Relaxed structures from a DFT study of an O vacancy near the interface of amorphous Al2O3 on amorphous InGaZnO4

They can include metastable forms and reference structures, such as a clean host or a free molecule. Learned potentials proposed many of the starting structures, and made any amorphous part.

A periodic cell (Al52Ga20In20O157Zn20), relaxed in r2SCAN:
269
Lattice="11 0 0 0 11 0 0 0 25.6374" pbc="T T T"
O 0.307 9.938 0.231
Ga 8.321 3.718 0.327
O 7.612 9.502 0.322
In 2.569 3.957 0.492
O 5.643 7.141 0.485
Zn 6.93 0.269 0.704
Zn 3.578 0.558 0.686
Ga 5.688 5.298 1.104
O 8.98 5.304 1.077
In 3.586 7.53 1.076
O 1.435 7.736 1.1
In 9.466 9.109 1.106
O 5.907 3.264 1.212
In 10.97 6.15 1.162
O 3.832 5.398 1.329
O 3.118 2.228 1.632
O 9.094 2.639 1.64
O 3.389 9.804 1.563
Zn 10.992 2.893 1.663
O 0.431 0.972 1.758
Zn 1.511 9.676 1.827
O 0.937 4.476 2.174
O 5.821 0.303 2.346
O 9.701 7.511 2.536
Ga 5.847 2.12 2.598
O 8.863 10.568 2.572
O 6.42 5.602 2.86
Zn 8.474 5.784 2.943
O 4.387 7.719 3.065
Ga 10.437 0.307 3.153
Ga 2.892 2.032 3.43
O 0.464 9.711 3.491
In 4.353 9.897 3.459
Zn 8.896 2.84 3.554
O 1.144 6.723 3.67
O 7.195 2.058 3.858
O 4.637 2.689 3.9
Zn 5.041 4.706 4.002
Ga 1.381 4.875 3.959
Ga 10.807 7.955 3.966
O 2.948 0.349 4.106
O 1.669 3.002 4.345
O 9.354 4.547 4.251
Zn 2.963 7.122 4.268
In 6.101 7.355 4.325
In 7.489 10.932 4.255
O 6.101 9.42 4.46
O 10.134 1.453 4.552
O 3.245 5.186 4.558
O 7.979 6.917 5.044
Zn 1.674 10.172 5.02
O 3.048 8.837 5.12
Ga 5.747 2.409 5.53
O 6.21 4.218 5.536
Zn 0.137 2.906 5.647
O 8.836 10.101 5.651
O 10.717 8.094 5.756
O 0.858 4.884 5.861
O 6.66 0.919 6.03
In 8.304 4.995 5.973
O 5.089 6.809 6.115
In 2.8 4.028 6.357
O 4.144 2.311 6.568
In 9.848 0.518 6.741
Zn 0.33 6.505 6.733
In 8.75 8.236 6.675
O 0.92 10.725 6.724
In 3.942 8.291 6.948
Zn 2.753 0.9 7.091
O 9.727 2.628 7.067
O 1.5 2.515 7.16
O 4.195 10.386 7.334
Zn 5.658 5.381 7.38
O 9.454 6.25 7.387
O 1.822 7.627 7.579
O 7.434 4.44 7.804
O 7.032 8.792 7.809
Ga 0.863 9.227 7.841
In 6.41 10.823 7.754
O 3.991 4.5 8.015
O 8.449 0.409 8.367
In 8.059 2.565 8.536
Ga 4.378 2.707 8.535
O 10.153 8.907 8.454
O 6.044 1.893 8.649
In 0.244 3.063 8.775
Zn 8.545 5.528 9.023
O 3.309 1.161 9.095
O 4.211 8.308 9.07
Ga 3.876 10.201 9.233
O 5.918 6.093 9.274
O 1.955 9.729 9.322
O 10.931 1.067 9.373
O 9.454 3.841 9.647
Zn 2.249 7.574 9.566
In 6.312 8.135 9.665
O 5.667 10.415 9.881
Zn 1.62 0.51 10.025
O 1.675 3.902 10.001
Ga 9.981 7.927 10.043
O 8.312 7.08 10.204
Ga 4.673 5.268 10.325
In 9.364 0.192 10.388
O 4.508 3.398 10.38
O 0.468 6.926 10.355
Zn 6 1.366 10.574
O 7.935 1.712 10.652
O 3.176 6.378 10.756
Ga 2.846 2.995 11.188
O 9.738 9.355 11.245
O 2.136 1.373 11.634
In 1.189 5.332 11.59
In 9.154 3.024 11.7
O 3.384 9.346 11.796
Zn 7.476 6.334 11.95
O 5.404 5.907 12.006
Ga 4.205 7.493 11.959
O 5.894 8.451 11.959
O 5.159 1.221 12.274
O 10.98 3.634 12.266
Zn 5.022 10.312 12.324
O 8.09 4.621 12.434
O 10.069 1 12.473
O 2.797 4.2 12.552
Ga 0.877 1.231 12.945
Ga 9.782 8.903 13.041
O 8.281 7.75 13.206
Ga 2.272 9.117 13.284
Zn 4.331 4.871 13.417
O 0.526 8.265 13.369
O 3.23 7.346 13.483
O 0.526 5.606 13.602
Ga 5.908 2.015 13.713
O 7.777 2.178 13.752
Ga 6.671 8.436 13.779
O 1.472 10.739 13.862
O 5.855 3.821 14.005
Al 0.047 3.98 14.07
Al 7.712 4.068 14.066
O 6.253 10.198 14.051
O 0.834 2.392 14.326
O 9.47 9.964 14.5
Al 0.62 6.978 14.604
In 9.304 1.081 14.737
O 9.4 3.815 14.821
O 7.414 5.568 15.058
O 3.057 9.228 15.073
O 5.696 7.595 15.202
O 4.086 5.673 15.317
Al 3.598 7.5 15.311
O 5.316 1.445 15.416
O 10.175 7.248 15.561
Al 1.885 10.429 15.619
O 1.936 6.751 15.696
Al 6.192 10.923 15.667
O 3.027 3.357 15.819
Al 5.77 5.674 15.836
O 0.637 4.232 15.996
Al 8.629 6.479 16.015
Al 9.769 8.992 15.973
Al 1.352 2.48 16.072
Al 2.417 5.026 16.052
O 7.849 0.285 16.208
O 2.197 0.97 16.319
O 8.139 8.236 16.28
O 0.387 9.681 16.348
O 10.47 1.856 16.453
Al 4.536 2.72 16.464
Al 9.774 3.563 16.652
O 5.682 4.081 16.796
O 5.508 9.748 16.764
Al 6.47 8.209 16.894
O 8.048 2.827 17.177
O 8.9 5.146 17.179
O 3.916 7.662 17.244
O 6.584 6.384 17.378
Al 7.237 4.324 17.61
Al 7.932 1.183 17.733
O 2.661 10.118 17.682
O 2.466 5.196 17.81
Al 4.155 9.307 17.829
O 4.205 1.89 17.992
O 1.489 2.564 18.073
Al 0.922 9.557 18.059
Al 2.568 0.992 18.182
Al 2.719 6.862 18.343
O 10.265 3.49 18.494
O 1.298 7.905 18.503
O 6.49 0.656 18.594
O 6.801 8.541 18.649
O 10.151 9.095 18.59
Al 10.861 1.791 18.709
Al 1.166 4.298 18.676
O 0.848 0.186 18.846
O 9.295 0.819 18.797
O 0.092 5.702 18.934
Al 7.176 6.833 19.111
Al 9.419 5.015 19.215
Al 10.641 7.407 19.221
O 7.415 4.701 19.328
O 8.909 6.797 19.262
Al 5.027 1.487 19.542
O 4.658 9.592 19.483
Al 6.395 10.103 19.551
Al 9.459 10.293 19.691
O 3.4 6.712 19.9
O 3.233 0.805 20.01
O 1.896 4.255 20.375
O 0.458 1.912 20.485
O 5.908 2.815 20.495
O 6.089 6.448 20.47
O 7.929 10.073 20.488
Al 1.063 0.183 20.719
Al 6.16 4.629 20.806
O 5.65 0.345 20.892
O 2.049 9.615 20.883
O 9.726 4.688 20.959
Al 2.973 5.548 21.04
O 10.935 7.438 20.983
Al 3.803 10.229 20.987
O 10.456 10.402 21.098
Al 1.325 3.009 21.491
Al 5.696 7.719 21.62
O 4.39 4.637 21.701
Al 1.399 8.155 21.71
Al 6.605 1.663 21.803
Al 0.024 5.753 21.798
O 4.165 8.608 21.927
O 1.823 6.404 22.125
O 8.26 2.354 22.232
Al 7.594 9.547 22.156
O 7.184 4.856 22.349
Al 8.851 4.172 22.41
O 1.057 0.43 22.538
O 2.696 2.481 22.536
O 0.474 4.026 22.636
O 3.915 10.981 22.808
Al 4.162 3.369 22.913
Al 10.608 10.287 22.888
O 7.068 0.137 23.034
O 9.101 9.123 23.044
O 5.612 2.364 23.148
O 9.801 5.954 23.115
O 5.28 6.796 23.222
Al 2.506 0.869 23.316
O 0.716 8.843 23.272
Al 4.185 8.179 23.631
Al 6.65 5.812 23.749
Al 8.669 1.687 23.846
Al 9.33 7.495 23.785
Al 5.406 10.968 23.766
O 10.023 0.572 24.187
O 9.318 3.541 24.191
Al 0.096 3.968 24.329
O 7.66 7.172 24.315
O 5.403 9.271 24.383
O 4.093 3.561 24.679
O 2.846 8.069 24.697
O 2.166 0.577 24.983
Al 5.735 2.719 25.042
Al 1.055 8.406 25.005
O 6.643 4.622 25.078
O 7.522 1.993 25.193
O 1.012 5.178 25.205
Al 6.611 8.281 25.237
O 5.226 0.9 25.279
O 10.301 7.678 25.265
O 0.591 2.614 25.359
Al 0.46 0.778 25.514

A periodic cell (Al52Ga20In20O157Zn20, charge +2), relaxed in r2SCAN:
269
Lattice="11 0 0 0 11 0 0 0 25.6374" pbc="T T T"
Al 0.849 0.791 0.196
O 7.678 9.603 0.196
O 0.341 10.045 0.165
Ga 8.263 3.721 0.313
Zn 6.94 0.352 0.598
In 2.651 4.069 0.577
O 5.815 7.276 0.663
Zn 3.807 0.575 0.806
O 8.997 5.296 1.027
In 3.703 7.626 1.001
O 1.469 7.709 1.012
Ga 5.768 5.387 1.098
In 10.974 6.14 1.104
In 9.467 9.13 1.111
O 5.93 3.3 1.177
O 3.914 5.518 1.311
O 3.123 2.284 1.626
O 9.053 2.637 1.622
Zn 10.929 2.936 1.618
O 3.378 9.784 1.565
O 0.621 1.061 1.946
Zn 1.539 9.505 1.889
O 5.609 0.381 2.099
O 0.945 4.477 2.165
O 9.74 7.505 2.514
Ga 5.829 2.142 2.558
O 8.954 10.563 2.601
O 6.474 5.606 2.877
Zn 8.508 5.77 2.906
O 4.438 7.761 3.072
Ga 10.518 0.312 3.212
Ga 2.897 2.037 3.421
In 4.42 9.923 3.449
Zn 8.864 2.833 3.547
O 0.505 9.684 3.508
O 1.189 6.736 3.647
O 7.177 1.964 3.801
O 4.655 2.706 3.893
Zn 5.085 4.729 4.023
Ga 1.397 4.886 3.961
Ga 10.821 7.923 3.981
O 3 0.355 4.103
O 9.348 4.543 4.228
Zn 3.014 7.139 4.249
In 6.174 7.409 4.291
O 6.24 9.495 4.339
O 1.7 3.014 4.357
In 7.683 10.964 4.403
O 10.091 1.485 4.534
O 3.274 5.202 4.547
Zn 1.743 10.158 5.019
O 8.041 6.972 5.056
O 3.13 8.845 5.138
Ga 5.785 2.395 5.507
O 6.268 4.199 5.526
Zn 0.137 2.852 5.622
O 10.781 8.089 5.769
O 8.973 10.147 5.813
O 0.864 4.87 5.852
In 8.328 5.035 5.957
O 6.757 0.967 6.09
O 5.187 6.831 6.102
In 2.825 4.01 6.317
O 4.188 2.298 6.556
Zn 0.39 6.494 6.734
In 8.809 8.24 6.713
O 1.028 10.711 6.741
In 9.977 0.466 7.042
In 4.029 8.296 6.954
Zn 2.807 0.894 7.081
O 1.533 2.499 7.134
O 9.766 2.59 7.115
Zn 5.696 5.391 7.379
O 9.508 6.265 7.392
O 4.277 10.405 7.354
O 1.902 7.603 7.583
O 7.484 4.478 7.806
O 7.074 8.818 7.835
Ga 0.95 9.191 7.821
In 6.457 10.853 7.802
O 4.018 4.507 7.979
O 8.439 0.415 8.514
Ga 4.419 2.723 8.5
O 10.231 8.947 8.461
In 8.084 2.605 8.553
O 6.081 1.917 8.666
In 0.28 3.074 8.719
Zn 8.59 5.581 9.019
O 3.333 1.199 9.114
O 4.275 8.333 9.079
Ga 3.926 10.234 9.24
O 10.931 1.035 9.296
O 5.978 6.1 9.299
O 2.02 9.746 9.314
O 9.534 3.897 9.64
Zn 2.338 7.645 9.574
In 6.361 8.151 9.68
Zn 1.625 0.518 9.998
O 1.654 3.844 10.039
O 5.679 10.456 9.965
Ga 10.048 8.002 10.071
O 8.386 7.126 10.227
O 4.561 3.41 10.358
Ga 4.747 5.273 10.355
O 0.56 7.03 10.395
In 9.377 0.283 10.498
Zn 6.047 1.472 10.603
O 7.98 1.847 10.711
O 3.232 6.393 10.75
Ga 2.913 2.95 11.143
O 9.829 9.415 11.318
In 1.359 5.404 11.507
O 2.112 1.378 11.634
In 9.258 3.213 11.672
O 3.403 9.321 11.807
Zn 7.504 6.344 11.948
O 5.412 5.92 12.044
Ga 4.24 7.498 11.995
O 5.93 8.448 11.966
Zn 5.079 10.327 12.223
O 5.155 1.25 12.273
O 10.126 1.245 12.433
O 10.811 4.348 12.411
O 7.955 4.586 12.428
O 2.836 4.187 12.48
Ga 0.925 1.246 13
Ga 9.833 8.803 13.078
O 8.302 7.711 13.227
Ga 2.276 9.076 13.266
Zn 4.327 4.86 13.415
O 0.555 8.078 13.428
O 3.217 7.348 13.514
Ga 5.893 2.022 13.727
Ga 6.703 8.451 13.779
O 1.364 10.67 13.825
O 7.761 2.201 13.863
O 6.292 10.218 14.025
O 5.81 3.814 14.062
Al 0.041 4.098 14.142
Al 7.678 4.077 14.091
O 0.805 2.509 14.299
O 1.219 5.382 14.364
O 9.488 9.91 14.499
In 9.24 1.01 14.723
Al 0.741 6.99 14.84
O 9.403 3.986 14.861
O 3.099 9.292 15.044
O 7.349 5.571 15.076
O 5.67 7.637 15.184
O 4.045 5.703 15.297
Al 3.694 7.571 15.307
O 5.275 1.436 15.414
O 10.182 7.185 15.62
Al 1.839 10.401 15.57
Al 6.179 10.932 15.636
O 2.935 3.334 15.784
Al 2.36 5.034 15.885
Al 5.722 5.663 15.863
Al 8.608 6.417 16.023
O 2.023 7.009 16.039
Al 9.736 8.956 16.021
Al 1.253 2.443 16.099
O 7.832 0.219 16.221
O 2.107 0.933 16.279
O 8.116 8.188 16.262
O 0.39 9.62 16.319
O 10.358 1.796 16.352
Al 4.459 2.724 16.424
O 0.507 4.114 16.422
Al 9.702 3.506 16.686
O 5.603 4.081 16.825
O 5.519 9.782 16.771
Al 6.456 8.219 16.899
O 7.965 2.777 17.187
O 8.797 5.095 17.229
O 4.037 7.701 17.267
O 6.522 6.424 17.383
Al 7.157 4.264 17.649
Al 7.914 1.131 17.73
O 2.49 5.158 17.706
O 2.638 10.112 17.697
Al 4.148 9.36 17.76
O 4.128 1.841 17.93
Al 2.56 6.888 17.974
Al 0.872 9.552 18.036
Al 2.492 0.96 18.15
O 1.402 2.453 18.106
Al 1.052 4.275 18.369
O 1.254 7.934 18.541
O 10.06 9.05 18.48
O 6.456 0.628 18.601
O 10.139 3.394 18.55
O 0.02 5.693 18.745
O 6.852 8.592 18.678
O 9.246 0.743 18.836
Al 10.805 1.753 18.842
O 0.794 0.132 18.867
Al 7.167 6.821 19.086
Al 9.387 4.991 19.174
Al 10.594 7.368 19.163
O 7.305 4.74 19.347
O 8.875 6.775 19.273
Al 4.953 1.502 19.469
O 4.642 9.354 19.515
Al 6.426 10.131 19.608
O 3.294 6.746 19.719
Al 9.419 10.187 19.679
O 3.18 0.748 19.966
O 1.762 4.248 20.208
O 5.914 6.559 20.323
Al 4.604 7.705 20.344
O 5.741 2.846 20.405
O 0.419 1.827 20.566
Al 1.087 0.127 20.726
O 7.905 10.063 20.651
O 5.522 0.31 20.81
Al 6.026 4.705 20.755
O 9.719 4.697 20.912
Al 2.822 5.494 20.854
O 10.899 7.392 20.919
O 2.098 9.575 20.905
O 10.51 10.241 21.035
Al 3.806 10.31 21.038
Al 1.296 3.04 21.412
O 4.26 4.702 21.555
Al 1.33 8.133 21.656
Al 6.406 1.798 21.76
Al 10.99 5.732 21.775
O 4.285 8.562 21.835
O 1.824 6.408 22.005
O 8.047 2.528 22.073
O 7.077 5.006 22.243
Al 8.73 4.312 22.32
Al 8.196 10.332 22.4
O 2.664 2.513 22.482
O 1.066 0.357 22.605
O 0.523 4.064 22.6
Al 10.688 10.202 22.834
O 3.866 10.989 22.773
O 6.842 0.305 22.945
Al 4.047 3.543 22.913
O 9.146 9.015 23.007
O 5.529 2.602 23.086
O 9.747 5.947 23.061
O 0.728 8.769 23.234
O 9.414 0.423 23.288
Al 2.505 0.933 23.339
Al 4.248 8.03 23.524
O 4.968 6.487 23.625
Al 8.557 1.897 23.654
Al 6.532 5.841 23.714
Al 9.287 7.45 23.788
Al 5.317 10.893 23.755
O 9.274 3.57 24.026
O 7.589 7.193 24.215
O 5.456 9.203 24.247
Al 0.066 3.81 24.263
O 2.898 8.194 24.635
O 4.018 3.611 24.686
O 2.39 0.689 25.046
Al 5.694 2.798 24.976
Al 1.109 8.438 24.965
O 7.518 2.056 25.103
O 6.67 4.651 25.056
O 5.246 0.953 25.15
O 0.275 2.341 25.239
O 0.962 4.969 25.223
Al 6.655 8.32 25.207
O 10.301 7.711 25.251

A periodic cell (Al52Ga20In20O157Zn20, charge +2), relaxed in r2SCAN:
269
Lattice="11 0 0 0 11 0 0 0 25.6374" pbc="T T T"
Al 0.863 0.755 0.197
O 7.648 9.561 0.162
O 0.337 10.015 0.176
Ga 8.293 3.704 0.29
Zn 6.929 0.316 0.573
In 2.66 4.025 0.574
O 5.787 7.256 0.643
Zn 3.812 0.526 0.787
O 9.011 5.283 1.022
Ga 5.767 5.353 1.085
In 10.979 6.111 1.111
In 3.68 7.577 1.071
O 1.436 7.689 1.062
In 9.444 9.1 1.099
O 5.882 3.249 1.157
O 3.916 5.466 1.335
O 3.095 2.226 1.612
O 9.06 2.623 1.609
Zn 10.941 2.902 1.627
O 3.365 9.753 1.588
O 0.618 1.023 1.948
Zn 1.522 9.492 1.91
O 5.593 0.349 2.072
O 0.948 4.449 2.171
Ga 5.817 2.105 2.546
O 9.724 7.489 2.518
O 8.938 10.537 2.588
O 6.473 5.581 2.861
Zn 8.504 5.751 2.894
O 4.43 7.73 3.106
Ga 10.499 0.287 3.207
Ga 2.884 2.006 3.415
Zn 8.849 2.818 3.534
O 0.487 9.667 3.527
In 4.412 9.903 3.462
O 1.179 6.713 3.671
O 7.168 1.936 3.786
O 4.644 2.68 3.879
Zn 5.076 4.705 4.003
Ga 1.39 4.861 3.965
Ga 10.806 7.902 3.985
O 2.994 0.333 4.118
O 9.333 4.526 4.223
Zn 3.002 7.114 4.294
In 6.172 7.387 4.303
O 6.24 9.477 4.335
O 1.693 2.986 4.36
In 7.685 10.947 4.41
O 10.072 1.472 4.519
O 3.268 5.176 4.551
Zn 1.728 10.138 5.029
O 8.035 6.958 5.068
O 3.121 8.829 5.156
Ga 5.772 2.378 5.498
O 6.259 4.181 5.514
Zn 0.127 2.821 5.623
O 10.774 8.071 5.776
O 8.972 10.14 5.83
O 0.853 4.845 5.856
In 8.322 5.018 5.956
O 6.743 0.951 6.084
O 5.175 6.817 6.11
In 2.815 3.986 6.316
O 4.179 2.28 6.554
Zn 0.384 6.474 6.735
In 8.807 8.227 6.722
O 1.024 10.694 6.753
In 4.024 8.282 6.971
In 9.976 0.449 7.075
Zn 2.802 0.875 7.087
O 1.523 2.481 7.144
O 9.758 2.576 7.12
Zn 5.687 5.377 7.38
O 9.502 6.25 7.397
O 4.271 10.39 7.369
O 1.893 7.584 7.598
O 7.474 4.471 7.806
O 7.066 8.808 7.832
Ga 0.946 9.174 7.834
In 6.448 10.845 7.802
O 4.009 4.493 7.973
O 8.425 0.407 8.529
Ga 4.413 2.714 8.497
O 10.226 8.937 8.479
In 8.079 2.603 8.56
O 6.075 1.909 8.66
In 0.273 3.077 8.726
Zn 8.581 5.579 9.024
O 3.332 1.191 9.117
O 4.269 8.318 9.095
O 10.921 1.03 9.293
O 5.975 6.094 9.301
O 2.013 9.736 9.325
Ga 3.92 10.219 9.258
O 9.526 3.897 9.649
Zn 2.324 7.625 9.588
In 6.361 8.145 9.68
Zn 1.62 0.518 9.989
O 5.68 10.444 9.969
O 1.637 3.857 10.053
Ga 10.046 8.006 10.1
O 8.38 7.129 10.236
O 4.558 3.411 10.355
Ga 4.746 5.273 10.365
O 0.553 7.028 10.429
In 9.368 0.289 10.51
Zn 6.043 1.469 10.592
O 7.97 1.859 10.715
O 3.226 6.387 10.768
Ga 2.908 2.96 11.136
O 9.814 9.423 11.342
O 2.106 1.389 11.621
In 1.348 5.401 11.551
In 9.243 3.223 11.691
O 3.416 9.332 11.79
Zn 7.51 6.372 11.963
Ga 4.246 7.502 11.996
O 5.941 8.449 11.986
O 5.413 5.925 12.051
Zn 5.093 10.328 12.218
O 5.167 1.248 12.267
O 10.117 1.245 12.42
O 10.802 4.332 12.45
O 7.953 4.614 12.444
O 2.844 4.179 12.49
Ga 0.911 1.27 12.978
Ga 9.836 8.842 13.116
Ga 2.287 9.098 13.248
O 8.313 7.735 13.258
Zn 4.338 4.857 13.419
O 0.563 8.115 13.427
O 3.225 7.382 13.518
Ga 5.922 2.019 13.708
Ga 6.71 8.472 13.797
O 1.375 10.695 13.794
O 7.786 2.223 13.853
O 6.288 10.232 14.046
O 5.815 3.809 14.068
Al 7.668 4.105 14.105
Al 0.034 4.119 14.197
O 0.754 2.495 14.31
O 1.224 5.42 14.323
O 9.514 9.937 14.556
In 9.248 1.033 14.748
Al 0.752 7.023 14.828
O 9.377 4.017 14.887
O 3.113 9.328 15.038
O 7.347 5.612 15.088
O 5.678 7.671 15.217
O 4.056 5.74 15.287
Al 3.696 7.61 15.311
O 5.278 1.462 15.391
Al 1.851 10.443 15.524
O 10.205 7.217 15.63
O 2.941 3.365 15.727
Al 6.157 10.955 15.653
Al 2.367 5.062 15.851
Al 5.726 5.742 15.882
Al 8.628 6.456 16.013
O 2.032 7.029 16.027
Al 1.266 2.469 16.088
Al 9.779 8.981 16.095
O 7.808 0.276 16.222
O 2.127 0.957 16.262
O 0.495 4.14 16.348
O 8.139 8.218 16.285
O 0.448 9.649 16.318
O 10.346 1.822 16.41
Al 4.489 2.796 16.362
Al 9.694 3.551 16.698
O 5.615 4.151 16.812
O 5.516 9.805 16.809
Al 6.485 8.258 16.924
O 7.955 2.846 17.23
O 8.811 5.16 17.25
O 4.027 7.719 17.291
O 6.53 6.468 17.421
Al 7.899 1.184 17.728
Al 7.155 4.355 17.66
O 2.478 5.157 17.669
Al 4.168 9.357 17.828
O 2.701 10.183 17.76
O 4.175 1.941 17.872
Al 2.549 6.884 17.96
Al 0.936 9.606 18.033
Al 2.547 1.036 18.114
O 1.414 2.491 18.059
Al 1.054 4.296 18.379
O 10.078 9.083 18.43
O 10.174 3.455 18.538
O 1.296 7.984 18.525
O 6.449 0.649 18.595
O 0.053 5.75 18.736
O 6.845 8.64 18.695
O 0.782 0.175 18.848
O 9.226 0.771 18.823
Al 10.799 1.775 18.768
Al 7.182 6.876 19.144
Al 9.419 5.066 19.173
Al 10.659 7.424 19.207
O 8.91 6.851 19.338
Al 5.004 1.592 19.412
O 7.306 4.84 19.362
Al 6.42 10.165 19.635
Al 9.39 10.199 19.636
O 3.266 6.677 19.693
O 4.63 9.333 19.653
O 3.263 0.902 19.873
O 1.766 4.205 20.188
O 5.824 2.882 20.386
O 5.914 6.637 20.399
Al 4.501 7.659 20.42
O 0.377 1.85 20.524
O 7.897 10.066 20.644
Al 0.954 0.15 20.715
O 5.524 0.366 20.797
Al 6.055 4.733 20.775
O 2.08 9.718 20.828
O 9.757 4.742 20.898
Al 2.824 5.431 20.854
O 0.092 7.452 20.935
Al 3.737 10.506 20.916
O 10.428 10.261 21.033
Al 1.278 3.018 21.406
O 4.286 4.672 21.537
Al 6.447 1.806 21.747
Al 1.642 8.121 21.697
Al 0.04 5.772 21.785
O 3.73 8.202 21.907
O 8.1 2.508 22.084
O 1.837 6.272 22.055
O 7.128 4.984 22.246
Al 8.799 4.303 22.317
Al 8.249 10.321 22.386
O 2.671 2.487 22.463
O 1.029 0.378 22.581
O 0.475 3.998 22.599
O 3.854 10.937 22.703
Al 10.721 10.136 22.83
O 6.86 0.267 22.916
Al 4.058 3.519 22.904
O 9.188 8.977 22.988
O 5.548 2.584 23.07
O 9.774 5.933 23.058
O 0.853 8.776 23.237
O 9.437 0.379 23.329
Al 2.496 0.895 23.312
Al 4.178 7.868 23.576
Al 8.584 1.864 23.669
Al 6.574 5.784 23.726
O 4.99 6.375 23.655
Al 5.319 10.827 23.686
Al 9.294 7.423 23.788
O 9.284 3.55 24.067
O 5.44 9.106 24.102
O 7.599 7.16 24.21
Al 0.087 3.777 24.276
O 4.021 3.558 24.679
O 2.9 8.092 24.734
O 2.392 0.618 25.015
Al 5.694 2.736 24.967
Al 1.112 8.409 24.991
O 5.237 0.874 25.096
O 7.513 2.013 25.099
O 6.704 4.614 25.078
O 0.979 4.944 25.225
O 10.313 7.693 25.238
Al 6.623 8.282 25.164
O 0.31 2.315 25.252
